Relaxed structures from a DFT study of a Si vacancy near the interface of SiO2 on Si(110)

They can include metastable forms and reference structures, such as a clean host or a free molecule. Learned potentials proposed many of the starting structures, and made any amorphous part.

A periodic cell (H6O73Si151, charge +2), relaxed in r2SCAN:
230
Lattice="10.8886 0 0 0 11.5491 0 -0.1241 0.8352 31.0585" pbc="T T T"
Si 1.515 4.093 0.519
Si 1.495 0.314 0.601
Si 7.923 2.153 0.615
Si 7.953 6.075 0.633
Si 2.86 6.043 0.667
Si 1.427 7.896 0.67
Si 2.719 9.863 0.693
Si 6.626 0.203 0.838
Si 2.906 2.195 0.754
Si 6.664 4.128 0.844
Si 8.069 9.921 0.804
Si 6.682 8.033 0.853
Si 9.497 2.199 2.426
Si 0.026 4.111 2.426
Si 9.513 6.038 2.446
Si 0.01 0.293 2.488
Si 10.877 7.954 2.554
Si 9.538 9.907 2.622
Si 4.06 6.041 2.693
Si 3.983 9.884 2.685
Si 5.337 0.247 2.766
Si 4.04 2.206 2.785
Si 5.391 4.114 2.778
Si 5.376 7.989 2.773
Si 8.175 2.195 4.44
Si 8.179 6.04 4.449
Si 1.282 0.283 4.505
Si 1.276 4.128 4.469
Si 1.286 7.966 4.535
Si 6.809 0.272 4.577
Si 2.625 2.204 4.613
Si 6.825 4.124 4.595
Si 2.644 6.042 4.553
Si 6.819 7.972 4.598
Si 2.628 9.893 4.573
Si 8.172 9.898 4.556
Si 9.483 2.204 6.414
Si 10.835 4.129 6.42
Si 9.48 6.056 6.426
Si 5.408 0.276 6.475
Si 10.838 0.275 6.452
Si 4.046 2.207 6.487
Si 5.419 4.126 6.484
Si 4.043 6.048 6.459
Si 5.417 7.966 6.49
Si 10.839 7.971 6.473
Si 4.046 9.899 6.466
Si 9.489 9.902 6.5
Si 8.114 2.209 8.345
Si 1.327 0.278 8.377
Si 6.762 0.281 8.406
Si 2.681 2.205 8.392
Si 1.321 4.133 8.353
Si 6.751 4.138 8.412
Si 2.687 6.054 8.385
Si 8.121 6.053 8.359
Si 1.326 7.978 8.394
Si 6.751 7.976 8.429
Si 2.689 9.898 8.392
Si 8.114 9.898 8.416
Si 5.37 0.283 10.31
Si 4.03 2.216 10.322
Si 9.49 2.204 10.259
Si -0.041 4.13 10.279
Si 5.383 4.147 10.332
Si 4.011 6.071 10.331
Si 9.491 6.065 10.282
Si -0.033 7.986 10.324
Si 4.034 9.898 10.34
Si 9.488 9.899 10.337
Si 10.846 11.821 10.298
Si 5.399 7.976 10.359
Si 2.653 2.186 12.217
Si 8.115 2.222 12.168
Si 1.317 4.138 12.216
Si 6.769 4.152 12.227
Si 8.14 6.067 12.209
Si 1.293 11.808 12.248
Si 6.797 11.817 12.222
Si 2.642 6.086 12.262
Si 1.257 8.018 12.309
Si 6.761 7.987 12.29
Si 2.669 9.905 12.258
Si 8.135 9.894 12.274
Si 9.538 2.195 14.029
Si 5.307 11.799 13.989
Si 4.06 2.197 14.116
Si 5.397 4.128 14.131
Si 4.049 6.069 14.147
Si 9.494 6.089 14.131
Si -0.016 4.15 14.17
Si 5.408 7.971 14.228
Si 4.013 9.87 14.243
Si -0.053 11.801 14.189
Si 10.766 8.062 14.268
Si 9.305 9.997 14.33
Si 8.405 2.499 15.999
Si 1.487 4.069 15.994
Si 6.753 4.157 16.044
Si 8.103 6.094 16
Si 2.814 2.112 16.073
Si 2.696 6.052 16.054
Si 1.327 11.839 16.099
Si 1.265 7.958 16.191
Si 6.658 7.995 16.243
Si 2.654 9.876 16.194
Si 7.749 10.114 16.279
Si 5.891 11.444 17.62
Si 4.485 1.908 17.733
Si 9.498 5.938 17.846
Si 0.195 4.199 17.891
Si 9.65 2.316 17.974
Si 5.481 4.016 18.016
Si 4.005 5.878 17.996
Si 10.645 7.972 18.026
Si 9.368 9.971 18.008
Si -0.028 11.79 18.03
Si 4.077 9.912 18.103
Si 5.268 7.823 18.199
H 3.82 1.549 19.022
O 8.556 5.497 19.125
O 6.648 11.555 19.074
O 8.603 2.75 19.157
O 0.996 4.279 19.332
O 3.085 5.859 19.344
O 0.924 11.563 19.343
O 6.367 4.076 19.403
O 8.716 10.04 19.522
O 3.325 10.475 19.465
O 6.094 7.61 19.611
Si 7.95 4.122 19.745
Si 1.883 5.293 20.258
Si 0.359 7.978 20.315
Si 1.922 10.695 20.295
Si 7.488 10.809 20.253
O 1.361 9.215 20.604
O 0.999 6.547 20.747
O 6.626 9.7 21.042
Si 6.1 8.167 21.134
H 10.008 8.151 21.085
O 8.298 4.124 21.286
O 7.991 11.944 21.267
O 2.461 4.514 21.523
O 2.013 11.482 21.684
O 4.617 8.203 21.787
O 6.993 7.207 22.092
O 3.113 2.11 22.387
O 4.941 4.017 22.395
Si 3.353 3.696 22.575
Si 8.743 4.609 22.75
Si 7.666 0.854 22.792
O 6.581 2.038 22.813
O 9.199 6.172 22.792
Si 2.097 0.976 22.93
O 9.986 3.724 23.244
Si 8.112 7.279 23.287
O 0.703 1.668 23.38
Si 6.079 3.445 23.417
Si 4.436 8.325 23.402
O 8.412 8.876 23.441
O 9.026 1.283 23.517
O 7.378 4.393 23.612
O 7.006 11.163 23.551
O 3.191 9.265 23.761
Si 10.215 2.278 23.949
O 4.123 6.849 24.012
O 5.818 8.92 24.018
O 2.926 4.046 24.102
Si 7.22 9.717 24.198
O 2.673 11.756 24.231
O 0.765 10.065 24.585
H 0.324 9.224 24.723
O 7.839 6.85 24.842
Si 2.362 10.249 24.751
O 5.35 3.3 24.863
Si 3.897 3.804 25.389
O 10.122 2.509 25.558
Si 3.614 6.7 25.551
O 2.011 6.968 25.641
O 7.58 9.932 25.756
O 10.296 7.156 25.92
O 9.087 4.872 26.113
O 3.998 5.241 26.136
Si 8.821 6.468 26.078
H 6.698 0.727 26.29
O 3.274 2.671 26.337
O 2.832 10.009 26.287
O 4.379 7.859 26.364
Si 9.467 3.422 26.728
Si 0.814 7.019 26.723
Si 6.759 10.901 26.784
O 5.28 10.312 26.946
Si 4.06 9.288 27.058
O 8.125 2.793 27.396
O 8.139 7.021 27.431
O 1.365 1.28 27.58
Si 2.642 2.25 27.749
O 0.893 5.724 27.659
O 1.013 8.277 27.706
O 10.476 3.559 27.992
O 7.459 10.851 28.242
O 9.849 12.007 28.345
O 2.17 3.592 28.533
O 9.672 9.402 28.505
Si 0.792 4.437 28.604
O 3.853 8.906 28.623
O 3.723 1.445 28.652
O 7.35 4.939 28.715
Si 0.525 12.101 28.748
O 5.925 2.804 28.849
Si 7.441 3.341 28.759
Si 7.405 6.538 28.777
O 5.902 7.142 28.861
Si 0.345 9.159 28.862
O 1.097 10.594 28.939
Si 8.917 10.786 28.882
Si 4.751 7.995 29.62
Si 4.803 2.028 29.698
O 8.294 2.905 30.087
O 8.283 6.969 30.089
O 0.651 1.317 30.178
O 0.542 4.858 30.152
O 0.454 8.489 30.331
O 3.751 6.997 30.424
O 8.846 10.874 30.494
O 5.522 0.866 30.564
H 3.542 10.696 30.615
O 4.02 3.019 30.717
O 5.501 8.989 30.652
H 5.573 5.023 30.778

A periodic cell (H6O73Si151, charge +2), relaxed in r2SCAN:
230
Lattice="10.8886 0 0 0 11.5491 0 -0.1241 0.8352 31.0585" pbc="T T T"
Si 1.537 4.094 0.537
Si 1.514 0.321 0.608
Si 7.978 6.095 0.614
Si 7.94 2.167 0.653
Si 2.886 6.045 0.681
Si 1.453 7.903 0.673
Si 2.744 9.871 0.712
Si 2.927 2.198 0.78
Si 6.684 4.15 0.85
Si 6.695 8.05 0.847
Si 8.087 9.938 0.796
Si 6.636 0.22 0.856
Si 0.041 4.122 2.442
Si 9.524 6.055 2.449
Si 0.026 0.306 2.498
Si 9.507 2.213 2.474
Si 0.011 7.963 2.556
Si 9.55 9.921 2.622
Si 4.079 6.054 2.71
Si 3.999 9.898 2.709
Si 5.36 0.256 2.79
Si 4.064 2.223 2.807
Si 5.422 4.128 2.793
Si 5.399 8.002 2.779
Si 1.293 0.303 4.52
Si 8.195 2.208 4.505
Si 1.285 4.146 4.491
Si 8.199 6.056 4.463
Si 1.302 7.982 4.545
Si 6.823 0.29 4.608
Si 2.645 2.218 4.634
Si 6.842 4.143 4.622
Si 2.663 6.052 4.573
Si 6.83 7.99 4.614
Si 2.643 9.911 4.599
Si 8.192 9.909 4.564
Si 9.495 6.077 6.446
Si 5.431 0.296 6.509
Si 10.858 0.294 6.479
Si 4.055 2.228 6.517
Si 9.493 2.222 6.505
Si 5.439 4.136 6.512
Si 10.851 4.141 6.452
Si 4.054 6.063 6.487
Si -0.026 7.985 6.487
Si 5.422 7.989 6.508
Si 4.051 9.928 6.499
Si 9.506 9.922 6.51
Si 1.331 0.315 8.414
Si 6.769 0.308 8.445
Si 2.701 2.226 8.433
Si 1.322 4.148 8.393
Si 6.771 4.15 8.444
Si 2.701 6.061 8.415
Si 8.124 6.076 8.375
Si 1.346 8.004 8.415
Si 6.75 8.005 8.447
Si 2.703 9.933 8.436
Si 8.129 9.916 8.422
Si 8.139 2.22 8.478
Si -0.038 0.311 10.346
Si 10.84 4.149 10.321
Si 9.489 6.085 10.293
Si -0.028 7.999 10.329
Si 9.502 9.937 10.336
Si 5.425 0.319 10.37
Si 4.041 2.236 10.369
Si 5.423 4.142 10.366
Si 4.044 6.076 10.359
Si 5.398 8.01 10.382
Si 4.038 9.955 10.391
Si 9.473 2.237 10.479
Si 8.146 6.088 12.222
Si 1.257 0.339 12.307
Si 2.642 2.236 12.261
Si 1.273 4.155 12.261
Si 6.796 4.159 12.286
Si 2.656 6.072 12.255
Si 1.31 8.02 12.278
Si 6.795 8.025 12.282
Si 8.16 9.935 12.261
Si 2.641 9.953 12.299
Si 6.811 11.868 12.286
Si 8.165 2.24 12.535
Si 4.03 2.227 14.148
Si 5.37 4.152 14.141
Si 4.07 6.141 14.139
Si 9.499 6.106 14.135
Si 5.359 11.859 14.114
Si -0.048 4.151 14.227
Si -0.029 8.021 14.214
Si 5.423 8.036 14.195
Si 4.01 9.918 14.231
Si 9.495 9.949 14.197
Si 10.812 11.907 14.276
Si 9.447 2.293 14.736
Si 1.534 4.18 15.958
Si 6.666 4.205 16.047
Si 2.754 6.132 16.045
Si 8.049 6.072 15.967
Si 2.777 2.194 16.109
Si 8.062 9.928 16.058
Si 6.571 11.697 16.07
Si 1.369 11.851 16.12
Si 1.297 8.001 16.168
Si 6.632 8.013 16.211
Si 2.685 9.906 16.182
Si 9.694 2.398 17.526
Si 0.201 4.277 17.798
Si 9.485 5.982 17.768
Si 4.004 6.002 18.011
Si 10.659 7.989 17.982
Si 9.392 9.98 17.953
Si 10.81 11.84 17.967
Si 4.094 2.207 18.072
Si 5.452 4.112 18.055
Si 5.416 11.812 18.087
Si 5.256 7.954 18.201
Si 3.925 9.979 18.2
O 8.471 2.831 18.562
O 8.591 5.525 19.08
H 3.181 2.226 19.251
O 0.91 4.353 19.293
O 3.037 5.906 19.326
O 6.397 4.123 19.408
O 8.537 10.092 19.351
O 0.734 11.69 19.395
O 6.429 11.694 19.36
Si 8.012 4.078 19.541
O 2.985 10.31 19.512
O 6.106 7.677 19.586
Si 1.824 5.332 20.228
Si 0.186 7.931 20.282
Si 1.631 10.703 20.342
Si 7.442 10.828 20.283
O 0.906 9.313 20.716
O 0.978 6.596 20.768
H 9.732 7.918 20.881
O 8.549 3.871 21.037
Si 6.097 8.165 21.129
O 6.67 9.679 21.108
O 8.115 11.872 21.307
O 2.388 4.509 21.476
O 1.863 11.451 21.73
O 4.604 8.215 21.764
O 6.939 7.143 22.065
O 2.999 2.082 22.333
O 4.867 3.917 22.254
Si 3.28 3.661 22.503
Si 8.765 4.5 22.524
O 9.164 6.08 22.592
O 6.519 1.924 22.725
Si 7.667 0.795 22.797
Si 2.02 0.954 22.946
Si 6.035 3.372 23.249
O 9.955 3.696 23.238
Si 8.112 7.167 23.204
O 7.335 4.333 23.278
O 0.643 1.634 23.437
Si 4.434 8.311 23.381
O 8.42 8.764 23.402
O 7.035 11.085 23.547
O 8.947 1.303 23.605
O 3.207 9.269 23.758
Si 10.17 2.273 23.985
O 2.925 4.021 24.049
O 4.096 6.835 23.976
O 5.828 8.859 24.01
Si 7.249 9.627 24.168
O 2.664 11.758 24.231
O 0.782 10.043 24.617
O 5.375 3.311 24.738
H 0.361 9.183 24.676
O 7.888 6.708 24.758
Si 2.379 10.246 24.753
Si 3.928 3.783 25.313
Si 3.611 6.674 25.52
O 10.131 2.503 25.591
O 2.009 6.93 25.632
O 7.623 9.837 25.728
O 10.297 7.131 25.908
O 4.019 5.211 26.078
Si 8.829 6.426 26.051
O 9.096 4.84 26.16
H 6.743 12.198 26.205
O 3.341 2.651 26.293
O 4.376 7.824 26.349
O 2.875 10.011 26.283
Si 0.814 7.007 26.714
Si 6.811 10.837 26.736
Si 9.486 3.397 26.772
O 5.337 10.247 26.939
Si 4.089 9.259 27.043
O 8.15 2.767 27.449
O 8.112 7.015 27.378
O 1.419 1.283 27.567
Si 2.697 2.259 27.71
O 0.877 5.729 27.675
O 1.028 8.276 27.681
O 10.51 3.532 28.023
O 7.513 10.848 28.195
O 9.902 12.01 28.34
O 2.218 3.611 28.478
O 9.71 9.407 28.52
O 3.771 1.467 28.635
Si 0.828 4.428 28.602
O 3.87 8.887 28.611
O 7.414 4.946 28.74
Si 0.58 12.104 28.736
Si 7.479 3.348 28.801
Si 7.426 6.547 28.757
O 5.955 2.841 28.899
O 5.914 7.125 28.861
Si 0.387 9.161 28.85
O 1.145 10.594 28.927
Si 8.956 10.797 28.868
Si 4.768 7.988 29.615
Si 4.822 2.047 29.71
O 8.33 2.915 30.133
O 8.3 7.009 30.067
O 0.705 1.318 30.17
O 0.596 4.835 30.157
O 0.507 8.489 30.32
O 3.772 6.998 30.437
O 8.848 10.905 30.48
O 5.533 0.882 30.583
O 5.519 8.989 30.641
H 3.571 10.713 30.637
O 4.021 3.027 30.724
H 5.586 5.022 30.79

A periodic cell (H6O73Si151, charge +1, net moment 1 μB), relaxed in HSE06:
230
Lattice="10.8886 0 0 0 11.5491 0 -0.1241 0.8352 31.0585" pbc="T T T"
Si 1.552 4.097 0.559
Si 7.981 6.105 0.637
Si 1.531 0.323 0.65
Si 7.945 2.182 0.691
Si 2.891 6.055 0.702
Si 1.468 7.909 0.704
Si 2.932 2.206 0.812
Si 2.752 9.878 0.757
Si 8.077 9.947 0.817
Si 6.644 0.233 0.882
Si 6.696 4.158 0.882
Si 6.702 8.051 0.868
Si 0.027 0.315 2.523
Si 9.521 2.219 2.501
Si 0.045 4.134 2.458
Si 9.535 6.059 2.464
Si 0.012 7.975 2.574
Si 9.558 9.924 2.632
Si 4.091 6.056 2.728
Si 4.016 9.903 2.743
Si 5.368 0.269 2.814
Si 4.082 2.228 2.828
Si 5.428 4.142 2.82
Si 5.401 8.01 2.796
Si 1.305 0.305 4.537
Si 8.206 2.218 4.528
Si 1.298 4.149 4.502
Si 8.208 6.065 4.476
Si 6.842 0.291 4.62
Si 2.649 2.229 4.644
Si 6.858 4.144 4.636
Si 2.668 6.063 4.584
Si 1.314 7.985 4.556
Si 6.845 7.991 4.621
Si 2.648 9.921 4.619
Si 8.201 9.918 4.575
Si 9.511 6.078 6.448
Si -0.022 0.302 6.489
Si 5.441 0.305 6.513
Si 4.071 2.228 6.516
Si 9.512 2.222 6.517
Si 5.447 4.145 6.517
Si 10.861 4.151 6.459
Si 4.071 6.064 6.487
Si -0.015 7.994 6.495
Si 5.432 7.996 6.51
Si 4.069 9.929 6.505
Si 9.522 9.921 6.513
Si 1.351 0.31 8.411
Si 6.786 0.308 8.442
Si 2.715 2.23 8.428
Si 1.345 4.146 8.386
Si 6.787 4.148 8.44
Si 2.717 6.067 8.414
Si 8.133 6.081 8.37
Si 1.369 8.001 8.409
Si 6.77 8.004 8.44
Si 2.721 9.937 8.44
Si 8.137 9.925 8.418
Si 8.149 2.229 8.484
Si -0.026 0.315 10.334
Si -0.031 4.151 10.308
Si 4.07 6.071 10.346
Si 9.511 6.082 10.274
Si -0.016 8.004 10.314
Si 9.52 9.933 10.319
Si 5.442 0.322 10.366
Si 4.063 2.231 10.354
Si 5.437 4.145 10.358
Si 5.415 8.012 10.373
Si 4.064 9.95 10.381
Si 9.495 2.232 10.471
Si 2.659 2.23 12.241
Si 1.302 4.152 12.238
Si 2.673 6.075 12.237
Si 8.165 6.09 12.198
Si 8.179 9.938 12.244
Si 6.825 4.154 12.263
Si 1.328 8.014 12.252
Si 6.819 8.024 12.265
Si 2.66 9.947 12.283
Si 1.282 11.874 12.282
Si 6.829 11.863 12.278
Si 8.184 2.239 12.529
Si 4.05 2.208 14.122
Si 5.37 4.147 14.09
Si 4.086 6.144 14.115
Si 9.531 6.102 14.095
Si 5.379 11.84 14.105
Si -0.017 4.149 14.199
Si -0.006 8.023 14.187
Si 5.443 8.035 14.174
Si 4.023 9.908 14.205
Si 9.514 9.941 14.176
Si -0.047 11.896 14.249
Si 9.498 2.28 14.684
Si 1.559 4.179 15.931
Si 8.091 6.1 15.93
Si 6.61 4.326 16.018
Si 2.769 6.135 16.02
Si 8.081 9.917 16.037
Si 2.796 2.19 16.077
Si 1.313 7.999 16.142
Si 6.605 11.702 16.054
Si 1.394 11.843 16.091
Si 6.642 8.018 16.194
Si 2.707 9.899 16.163
Si 9.704 2.404 17.464
Si 9.508 5.982 17.737
Si 0.219 4.273 17.764
Si 9.409 9.989 17.925
Si -0.062 11.848 17.925
Si 4.12 2.19 18.03
Si 5.456 4.106 18.038
Si 4.016 6 17.985
Si 10.671 7.994 17.953
Si 5.429 11.79 18.061
Si 5.26 7.955 18.187
Si 3.933 9.982 18.186
O 8.484 2.842 18.506
O 8.606 5.522 19.039
H 3.213 2.231 19.212
O 0.916 4.356 19.264
O 3.06 5.877 19.303
O 8.566 10.116 19.329
O 6.439 11.685 19.339
O 6.417 4.119 19.373
O 0.742 11.703 19.36
Si 8.031 4.076 19.495
O 2.985 10.316 19.494
O 6.097 7.671 19.578
Si 1.836 5.327 20.197
Si 0.202 7.931 20.244
Si 1.627 10.711 20.309
Si 7.458 10.829 20.258
O 1.01 6.605 20.728
O 0.903 9.32 20.674
H 9.757 7.899 20.862
O 8.558 3.873 20.996
Si 6.115 8.162 21.116
O 6.701 9.668 21.078
O 8.108 11.873 21.297
O 2.384 4.51 21.457
O 1.831 11.451 21.707
O 4.632 8.222 21.767
O 6.956 7.144 22.055
O 4.849 3.876 22.231
O 2.949 2.08 22.309
Si 3.259 3.649 22.484
Si 8.749 4.483 22.491
O 9.158 6.058 22.58
O 6.511 1.9 22.733
Si 7.658 0.773 22.79
Si 1.987 0.945 22.929
Si 6.02 3.352 23.229
O 9.919 3.663 23.217
O 7.311 4.321 23.226
Si 8.121 7.152 23.201
O 0.615 1.616 23.443
Si 4.456 8.312 23.381
O 8.438 8.746 23.398
O 7.03 11.054 23.523
O 8.932 1.272 23.611
O 3.251 9.294 23.75
Si 10.142 2.256 23.987
O 2.922 4.011 24.03
O 4.077 6.848 23.972
O 5.857 8.826 24.016
Si 7.269 9.609 24.162
O 2.655 11.761 24.206
O 0.819 10.017 24.617
O 5.367 3.312 24.718
H 0.414 9.153 24.694
Si 2.41 10.252 24.748
O 7.911 6.696 24.756
Si 3.922 3.781 25.297
Si 3.603 6.679 25.517
O 10.101 2.506 25.588
O 2.004 6.933 25.649
O 7.653 9.843 25.71
O 10.301 7.125 25.933
O 4.015 5.211 26.051
Si 8.831 6.424 26.067
O 9.094 4.839 26.171
H 6.752 12.191 26.186
O 3.338 2.656 26.283
O 4.375 7.82 26.344
O 2.92 10.026 26.271
Si 0.816 7.017 26.74
Si 6.842 10.835 26.725
Si 9.489 3.402 26.787
O 5.379 10.225 26.929
Si 4.118 9.256 27.044
O 8.106 7.012 27.386
O 8.166 2.776 27.487
O 1.443 1.292 27.599
Si 2.716 2.275 27.717
O 0.887 5.75 27.706
O 1.031 8.293 27.692
O 10.538 3.546 28.011
O 7.555 10.862 28.171
O 9.932 12.018 28.377
O 2.238 3.634 28.461
O 9.733 9.422 28.545
O 3.808 1.501 28.628
Si 0.846 4.438 28.616
O 3.902 8.889 28.608
Si 7.496 3.361 28.841
O 7.43 4.955 28.751
Si 7.432 6.552 28.779
Si 0.609 12.11 28.771
O 5.972 2.864 28.933
O 5.919 7.123 28.876
Si 0.407 9.174 28.875
O 1.172 10.6 28.937
Si 8.975 10.809 28.889
Si 4.78 7.992 29.635
Si 4.832 2.071 29.735
O 8.302 7.01 30.085
O 0.739 1.315 30.201
O 8.342 2.938 30.169
O 0.622 4.827 30.17
O 0.533 8.509 30.339
O 3.772 7.017 30.449
O 8.824 10.908 30.489
O 5.538 0.91 30.607
O 4.007 3.036 30.734
O 5.536 8.991 30.652
H 3.578 10.715 30.681
H 5.598 5.031 30.822

A periodic cell (H6O73Si151), relaxed in HSE06:
230
Lattice="10.8886 0 0 0 11.5491 0 -0.1241 0.8352 31.0585" pbc="T T T"
Si 1.549 4.098 0.56
Si 7.98 6.107 0.637
Si 1.529 0.324 0.657
Si 7.944 2.184 0.696
Si 2.889 6.057 0.705
Si 1.465 7.91 0.71
Si 2.931 2.208 0.816
Si 2.75 9.88 0.766
Si 8.076 9.949 0.82
Si 6.642 0.235 0.887
Si 6.694 4.16 0.887
Si 6.699 8.053 0.87
Si 0.025 0.317 2.528
Si 9.517 2.221 2.508
Si 0.043 4.136 2.461
Si 9.531 6.06 2.467
Si 0.009 7.976 2.58
Si 9.555 9.926 2.637
Si 4.087 6.057 2.732
Si 5.367 0.271 2.821
Si 4.08 2.23 2.832
Si 5.428 4.144 2.826
Si 5.4 8.011 2.799
Si 4.015 9.904 2.751
Si 1.302 0.307 4.543
Si 8.204 2.22 4.539
Si 1.294 4.15 4.506
Si 8.206 6.067 4.484
Si 6.838 0.293 4.631
Si 2.647 2.231 4.649
Si 6.855 4.146 4.646
Si 2.666 6.064 4.591
Si 1.31 7.987 4.564
Si 6.841 7.992 4.627
Si 2.647 9.923 4.628
Si 8.198 9.92 4.582
Si -0.024 0.304 6.497
Si 5.439 0.308 6.527
Si 4.067 2.23 6.523
Si 9.507 2.224 6.531
Si 5.444 4.147 6.53
Si 10.859 4.152 6.466
Si 4.066 6.066 6.497
Si 9.508 6.079 6.458
Si -0.017 7.995 6.507
Si 5.429 7.997 6.519
Si 4.065 9.931 6.517
Si 9.518 9.923 6.522
Si 1.347 0.311 8.42
Si 2.713 2.231 8.436
Si 1.341 4.147 8.394
Si 2.716 6.068 8.428
Si 8.13 6.081 8.382
Si 1.365 8.002 8.424
Si 6.768 8.005 8.449
Si 8.132 9.928 8.428
Si 6.781 0.31 8.459
Si 8.148 2.231 8.503
Si 6.782 4.149 8.457
Si 2.72 9.938 8.454
Si -0.034 0.315 10.341
Si -0.037 4.153 10.315
Si 9.503 6.082 10.29
Si -0.025 8.007 10.329
Si 9.511 9.934 10.331
Si 5.443 0.323 10.391
Si 4.061 2.231 10.36
Si 5.437 4.145 10.382
Si 4.069 6.074 10.36
Si 5.418 8.012 10.384
Si 4.066 9.947 10.395
Si 9.488 2.233 10.497
Si 2.648 2.231 12.236
Si 1.308 4.161 12.234
Si 8.159 6.08 12.217
Si 6.814 4.143 12.297
Si 2.673 6.088 12.253
Si 1.311 8.014 12.27
Si 6.821 8.023 12.281
Si 2.663 9.94 12.299
Si 8.173 9.947 12.261
Si 1.289 11.866 12.276
Si 6.821 11.873 12.313
Si 8.196 2.241 12.573
Si 4.044 2.21 14.103
Si 5.363 4.145 14.134
Si 4.093 6.137 14.124
Si 9.512 6.078 14.127
Si 0 4.15 14.192
Si -0.039 8.016 14.208
Si 5.445 8.034 14.19
Si 4.036 9.913 14.215
Si 9.5 9.955 14.202
Si 5.38 11.85 14.156
Si -0.031 11.888 14.242
Si 9.549 2.275 14.718
Si 1.571 4.184 15.925
Si 8.032 5.972 15.938
Si 6.684 4.001 16.025
Si 2.777 6.138 16.03
Si 8.026 10.045 16.035
Si 6.691 0.474 16.062
Si 2.8 2.191 16.069
Si 1.308 7.996 16.145
Si 1.407 11.84 16.082
Si 6.688 8.019 16.188
Si 2.708 9.891 16.162
Si 9.744 2.403 17.422
Si 9.497 5.957 17.712
Si 0.235 4.271 17.76
Si 10.627 7.994 17.922
Si 9.397 10.015 17.894
Si -0.047 11.855 17.914
Si 5.449 4.081 18.014
Si 4.045 5.992 17.983
Si 5.432 11.82 18.02
Si 4.08 2.19 18.053
Si 5.278 7.957 18.157
Si 3.962 9.99 18.163
O 8.514 2.832 18.472
O 8.621 5.505 19.042
H 3.139 2.22 19.209
O 0.95 4.363 19.255
O 3.09 5.903 19.314
O 8.571 10.138 19.317
O 0.766 11.709 19.349
O 6.42 11.687 19.328
O 6.426 4.086 19.351
Si 8.039 4.051 19.462
O 3.021 10.327 19.485
O 6.105 7.676 19.564
Si 1.852 5.349 20.18
Si 0.196 7.94 20.207
Si 7.449 10.84 20.233
Si 1.652 10.71 20.281
O 0.925 9.318 20.637
O 1.004 6.617 20.702
H 9.768 7.925 20.866
O 8.555 3.845 20.977
Si 6.122 8.169 21.095
O 6.713 9.672 21.072
O 8.092 11.88 21.288
O 2.379 4.543 21.464
O 1.839 11.436 21.699
O 4.643 8.229 21.763
O 6.954 7.148 22.047
O 4.836 3.872 22.229
O 2.919 2.092 22.297
Si 3.244 3.658 22.473
Si 8.743 4.467 22.461
O 9.152 6.043 22.564
O 6.484 1.885 22.742
Si 7.642 0.767 22.78
Si 1.975 0.94 22.909
Si 6.01 3.347 23.219
O 9.91 3.655 23.207
O 7.306 4.308 23.206
Si 8.123 7.142 23.184
O 0.595 1.591 23.433
Si 4.468 8.312 23.372
O 8.448 8.734 23.396
O 7.029 11.042 23.52
O 8.907 1.273 23.614
O 3.269 9.301 23.751
Si 10.129 2.248 23.975
O 2.915 4.009 24.027
O 4.074 6.851 23.967
O 5.867 8.812 24.026
Si 7.278 9.598 24.154
O 2.649 11.768 24.197
H 0.451 9.122 24.608
O 0.83 10 24.617
O 5.366 3.322 24.715
O 7.913 6.685 24.744
Si 2.42 10.258 24.738
Si 3.917 3.784 25.288
Si 3.595 6.681 25.508
O 10.096 2.503 25.579
O 1.996 6.938 25.641
O 7.666 9.838 25.704
O 10.294 7.123 25.935
O 4.004 5.214 26.046
Si 8.825 6.42 26.059
O 9.09 4.836 26.172
H 6.755 12.184 26.175
O 3.341 2.658 26.281
O 4.365 7.817 26.345
O 2.93 10.04 26.266
Si 0.812 7.019 26.736
Si 6.852 10.828 26.715
Si 9.489 3.398 26.781
O 5.391 10.214 26.924
Si 4.12 9.259 27.038
O 8.096 7.009 27.378
O 8.17 2.773 27.491
O 1.446 1.292 27.6
Si 2.72 2.276 27.714
O 0.889 5.751 27.701
O 1.03 8.292 27.692
O 10.542 3.545 28.003
O 7.561 10.864 28.163
O 9.936 12.018 28.379
O 2.24 3.635 28.457
O 9.735 9.424 28.547
O 3.811 1.502 28.626
Si 0.847 4.438 28.611
O 3.904 8.896 28.604
O 7.428 4.955 28.749
Si 7.498 3.361 28.843
Si 7.428 6.552 28.776
Si 0.613 12.11 28.772
O 5.974 2.863 28.936
O 5.914 7.122 28.873
Si 0.409 9.174 28.876
O 1.175 10.599 28.934
Si 8.976 10.811 28.889
Si 4.778 7.996 29.633
Si 4.832 2.072 29.737
O 8.296 7.011 30.081
O 0.743 1.313 30.202
O 8.343 2.941 30.172
O 0.623 4.827 30.165
O 0.535 8.512 30.341
O 3.767 7.025 30.447
O 8.818 10.911 30.487
O 5.536 0.911 30.609
O 5.538 8.993 30.648
O 4.003 3.037 30.732
H 3.572 10.715 30.686
H 5.598 5.031 30.825
